Relaxed structures from a DFT study of anatase TiO2 with 6 Hf for Ti in 8 formula units; one quasi-random cell, stress-free

They can include metastable forms, forms that only their symmetry keeps from distorting, and reference structures, such as a clean host or a free molecule. Many lattices were held, and may come from another functional. Learned potentials proposed many of the starting structures, and made any amorphous part.

A crystal, started in the anatase structure (Hf3TiO8), relaxed in PBEsol with the lattice free:
{"group": "C2/m", "cell": {"a": 7.861, "b": 7.857, "c": 10.318, "beta": 90.17}, "sites": [["Hf", "4i", 0.128, 0.5, 0.1195], ["Hf", "8j", 0.1245, 0.2478, 0.3699], ["O", "4i", 0.117, 0, 0.9244], ["O", "4i", 0.1218, 0, 0.3158], ["O", "4i", 0.1262, 0.5, 0.3218], ["O", "4i", 0.1323, 0.5, 0.918], ["O", "8j", 0.1253, 0.2423, 0.1626], ["O", "8j", 0.1253, 0.2495, 0.5773], ["Ti", "4i", 0.1226, 0, 0.1199]]}

A crystal, started in the anatase structure (Hf3TiO8), relaxed in r2SCAN+rVV10 with the lattice free:
{"group": "C2/m", "cell": {"a": 7.868, "b": 7.864, "c": 10.282, "beta": 90.18}, "sites": [["Hf", "4i", 0.128, 0.5, 0.1195], ["Hf", "8j", 0.1244, 0.2478, 0.37], ["O", "4i", 0.1172, 0, 0.9238], ["O", "4i", 0.1215, 0, 0.3166], ["O", "4i", 0.1264, 0.5, 0.3224], ["O", "4i", 0.1322, 0.5, 0.9174], ["O", "8j", 0.1253, 0.2425, 0.1621], ["O", "8j", 0.1253, 0.2498, 0.578], ["Ti", "4i", 0.1225, 0, 0.12]]}

A crystal, started in the anatase structure (Hf3TiO8), relaxed in LDA with the lattice free:
{"group": "C2/m", "cell": {"a": 7.804, "b": 7.801, "c": 10.25, "beta": 90.2}, "sites": [["Hf", "4i", 0.1282, 0.5, 0.1193], ["Hf", "8j", 0.1244, 0.2478, 0.3698], ["O", "4i", 0.1169, 0, 0.9244], ["O", "4i", 0.1215, 0, 0.3154], ["O", "4i", 0.1261, 0.5, 0.3217], ["O", "4i", 0.1324, 0.5, 0.9177], ["O", "8j", 0.1254, 0.2496, 0.5772], ["O", "8j", 0.1254, 0.2422, 0.1623], ["Ti", "4i", 0.1227, 0, 0.1198]]}
